Relaxed structures: Fm-3m ZrN(100) on I4/mcm Zr2Si(001)

4 cells of ZrN(100) on 1 of Zr2Si(001), with [01-1] along [100]; the film is strained by +2.2% and +2.2% in the plane and −0.5% along its normal. The learned potential PET-MAD placed the film on the substrate, for up to three pairs of terminations. DFT then relaxed up to 6 Å on each side of the interface, with the rest of the substrate held and the rest of the film rigid, and the same atoms of each slab alone.

The interface (24 N, 10 Si and 44 Zr atoms), relaxed in r2SCAN+rVV10:
78
Lattice="6.6193 0 0 0 6.6193 0 0 0 40.32" pbc="T T F"
Si 0 0.002 7.425
Si 3.307 3.312 7.424
Zr 4.406 1.096 8.523
Zr 1.095 2.215 8.522
Zr 5.521 4.407 8.523
Zr 2.215 5.524 8.527
Si 6.618 0.002 9.871
Si 3.31 3.31 9.871
Zr 2.269 1.04 11.153
Zr 5.581 2.27 11.153
Zr 1.04 4.349 11.151
Zr 4.348 5.581 11.153
Si 0 0 12.493
Si 3.31 3.31 12.493
Zr 4.351 1.041 13.813
Zr 1.041 2.268 13.813
Zr 5.578 4.351 13.813
Zr 2.268 5.578 13.813
Si 0 0 15.118
Si 3.309 3.309 15.119
Zr 2.276 1.033 16.388
Zr 5.585 2.276 16.388
Zr 1.033 4.343 16.388
Zr 4.343 5.586 16.388
Si 6.618 0 17.776
Si 3.308 3.31 17.776
Zr 4.803 1.496 19.291
Zr 1.493 1.815 19.291
Zr 5.122 4.805 19.291
Zr 1.812 5.124 19.291
N 4.939 1.632 21.499
N 1.629 1.679 21.5
N 4.985 4.941 21.499
N 1.676 4.988 21.5
Zr 3.307 0 21.571
Zr 6.617 0 21.553
Zr 3.307 3.31 21.553
Zr 6.617 3.31 21.571
Zr 1.649 1.659 23.741
Zr 4.958 1.652 23.741
Zr 1.656 4.968 23.741
Zr 4.965 4.961 23.741
N 3.307 0 23.797
N 6.617 0 23.782
N 3.307 3.31 23.782
N 6.617 3.31 23.797
Zr 3.307 0 26.039
Zr 6.617 0 26.039
N 1.652 1.655 26.039
N 4.962 1.655 26.039
Zr 3.307 3.31 26.039
Zr 6.617 3.31 26.039
N 1.652 4.965 26.039
N 4.962 4.965 26.039
N 3.307 0 28.317
N 6.617 0 28.317
Zr 1.652 1.655 28.317
Zr 4.962 1.655 28.317
N 3.307 3.31 28.317
N 6.617 3.31 28.317
Zr 1.652 4.965 28.317
Zr 4.962 4.965 28.317
Zr 3.308 0 30.579
Zr 6.617 0 30.579
N 1.655 1.655 30.614
N 4.964 1.655 30.614
Zr 3.308 3.31 30.579
Zr 6.617 3.31 30.579
N 1.655 4.964 30.614
N 4.964 4.964 30.614
Zr 1.654 1.656 32.749
Zr 4.963 1.656 32.749
Zr 1.654 4.965 32.749
Zr 4.963 4.965 32.749
N 0.002 0.001 32.929
N 3.312 0.001 32.929
N 0.002 3.311 32.929
N 3.312 3.311 32.929

The strained slab of Fm-3m ZrN(100) alone (24 N and 24 Zr atoms), relaxed in r2SCAN+rVV10:
48
Lattice="6.6193 0 0 0 6.6193 0 0 0 25.6" pbc="T T F"
N 1.65 1.656 7.086
N 4.959 1.656 7.086
N 1.649 4.965 7.086
N 4.959 4.966 7.086
Zr 3.304 0.001 7.244
Zr 6.614 0.002 7.244
Zr 3.303 3.311 7.244
Zr 6.613 3.312 7.244
N 3.304 0.002 9.373
N 6.614 0.002 9.373
Zr 1.649 1.656 9.419
Zr 4.958 1.657 9.419
N 3.304 3.311 9.373
N 6.613 3.311 9.373
Zr 1.649 4.966 9.419
Zr 4.959 4.966 9.419
Zr 3.304 0.002 11.661
Zr 6.614 0.002 11.661
N 1.649 1.656 11.661
N 4.959 1.656 11.661
Zr 3.304 3.311 11.661
Zr 6.614 3.311 11.661
N 1.649 4.966 11.661
N 4.959 4.966 11.661
N 3.304 0.002 13.939
N 6.614 0.002 13.939
Zr 1.649 1.656 13.939
Zr 4.959 1.656 13.939
N 3.304 3.311 13.939
N 6.614 3.311 13.939
Zr 1.649 4.966 13.939
Zr 4.959 4.966 13.939
Zr 3.304 0.001 16.201
Zr 6.614 0.001 16.201
N 1.651 1.656 16.237
N 4.961 1.656 16.237
Zr 3.304 3.311 16.201
Zr 6.614 3.311 16.201
N 1.651 4.965 16.237
N 4.961 4.965 16.237
Zr 1.651 1.657 18.371
Zr 4.96 1.657 18.371
Zr 1.651 4.966 18.371
Zr 4.96 4.966 18.371
N 3.309 0.002 18.551
N 6.619 0.002 18.551
N 3.309 3.312 18.551
N 6.619 3.312 18.551

The interface (24 N, 10 Si and 44 Zr atoms), relaxed in r2SCAN+rVV10:
78
Lattice="6.6193 0 0 0 6.6193 0 0 0 38.4" pbc="T T F"
Zr 2.263 1.046 6.744
Zr 5.577 2.27 6.744
Zr 1.043 4.351 6.742
Zr 4.349 5.579 6.745
Si 0.001 0 7.965
Si 3.309 3.311 7.964
Zr 4.365 1.058 9.246
Zr 1.056 2.255 9.247
Zr 5.564 4.367 9.249
Zr 2.255 5.563 9.248
Si 0.001 0 10.59
Si 3.311 3.309 10.589
Zr 2.268 1.041 11.921
Zr 5.578 2.268 11.921
Zr 1.041 4.351 11.921
Zr 4.351 5.578 11.921
Si 0 0 13.242
Si 3.31 3.31 13.242
Zr 4.353 1.044 14.564
Zr 1.043 2.267 14.564
Zr 5.575 4.354 14.564
Zr 2.266 5.577 14.564
Si -0.001 0.002 15.845
Si 3.308 3.311 15.845
Zr 2.258 1.052 17.173
Zr 5.567 2.261 17.172
Zr 1.049 4.362 17.172
Zr 4.359 5.57 17.171
Si 6.617 0.003 18.478
Si 3.308 3.313 18.478
Zr 4.839 1.536 20.164
Zr 1.529 1.782 20.164
Zr 5.085 4.846 20.164
Zr 1.775 5.092 20.164
N 3.307 0.005 20.257
N 6.617 3.314 20.257
N 6.617 0.004 20.374
N 3.307 3.314 20.374
N 1.653 1.658 22.447
N 4.963 1.661 22.447
N 1.65 4.967 22.447
N 4.96 4.97 22.447
Zr 3.307 0.004 22.534
Zr 6.617 3.314 22.534
Zr 6.616 0.004 22.558
Zr 3.307 3.314 22.557
N 3.307 0.004 24.79
N 6.617 0.004 24.79
Zr 1.652 1.659 24.79
Zr 4.962 1.659 24.79
N 3.307 3.314 24.79
N 6.617 3.314 24.79
Zr 1.652 4.969 24.79
Zr 4.962 4.969 24.79
Zr 3.307 0.004 27.068
Zr 6.617 0.004 27.068
N 1.652 1.659 27.068
N 4.962 1.659 27.068
Zr 3.307 3.314 27.068
Zr 6.617 3.314 27.068
N 1.652 4.969 27.068
N 4.962 4.969 27.068
Zr 1.653 1.659 29.33
Zr 4.962 1.659 29.33
Zr 1.653 4.969 29.33
Zr 4.962 4.969 29.33
N 0 0.004 29.365
N 3.309 0.004 29.365
N 0 3.314 29.365
N 3.309 3.314 29.365
Zr 3.309 0.005 31.499
Zr 6.618 0.005 31.499
Zr 3.309 3.315 31.499
Zr 6.618 3.315 31.499
N 1.657 1.66 31.679
N 4.967 1.66 31.679
N 1.657 4.97 31.679
N 4.967 4.97 31.679

The interface (24 N, 10 Si and 44 Zr atoms), relaxed in r2SCAN+rVV10:
78
Lattice="6.6193 0 0 0 6.6193 0 0 0 40.32" pbc="T T F"
Si 0 0.004 7.107
Zr 4.394 1.067 8.275
Zr 1.058 2.231 8.278
Zr 5.552 4.393 8.273
Zr 2.228 5.558 8.277
Si 3.31 3.311 9.514
Si 6.618 0.002 9.559
Zr 2.264 1.048 10.829
Zr 5.574 2.265 10.83
Zr 1.048 4.356 10.826
Zr 4.354 5.575 10.829
Si 0 -0.001 12.194
Si 3.311 3.31 12.15
Zr 4.351 1.041 13.49
Zr 1.041 2.268 13.49
Zr 5.578 4.351 13.49
Zr 2.268 5.578 13.49
Si 0 0 14.809
Si 3.31 3.31 14.821
Zr 2.261 1.043 16.148
Zr 5.576 2.261 16.148
Zr 1.043 4.358 16.147
Zr 4.358 5.577 16.148
Si 6.618 0 17.431
Si 3.311 3.31 17.476
Zr 4.337 1.035 18.722
Zr 1.037 2.281 18.717
Zr 5.583 4.339 18.724
Zr 2.279 5.582 18.719
Si 0 0.005 20.053
Zr 1.799 1.589 21.75
Zr 5.038 1.811 21.749
Zr 4.816 5.051 21.75
N 3.309 0.011 21.763
N 6.616 3.32 21.764
Zr 1.576 4.828 21.75
N 6.618 0.01 21.922
N 3.308 3.32 21.898
N 1.652 1.668 24.006
N 4.959 1.664 24.006
N 1.657 4.976 24.006
N 4.963 4.971 24.007
Zr 3.308 0.01 24.065
Zr 6.617 0.01 24.071
Zr 3.308 3.32 24.092
Zr 6.617 3.32 24.065
N 3.308 0.01 26.332
N 6.618 0.01 26.332
Zr 1.653 1.665 26.332
Zr 4.963 1.665 26.332
N 3.308 3.32 26.332
N 6.618 3.32 26.332
Zr 1.653 4.974 26.332
Zr 4.963 4.974 26.332
Zr 3.308 0.01 28.61
Zr 6.618 0.01 28.61
N 1.653 1.665 28.61
N 4.963 1.665 28.61
Zr 3.308 3.32 28.61
Zr 6.618 3.32 28.61
N 1.653 4.974 28.61
N 4.963 4.974 28.61
N 0.001 0.009 30.907
N 3.31 0.009 30.907
Zr 1.654 1.664 30.872
Zr 4.963 1.664 30.872
N 0.001 3.319 30.907
N 3.31 3.319 30.907
Zr 1.654 4.974 30.872
Zr 4.963 4.974 30.872
Zr 0 0.011 33.041
Zr 3.31 0.011 33.041
Zr 0 3.32 33.041
Zr 3.31 3.32 33.041
N 1.658 1.666 33.221
N 4.968 1.666 33.221
N 1.658 4.975 33.221
N 4.968 4.975 33.221
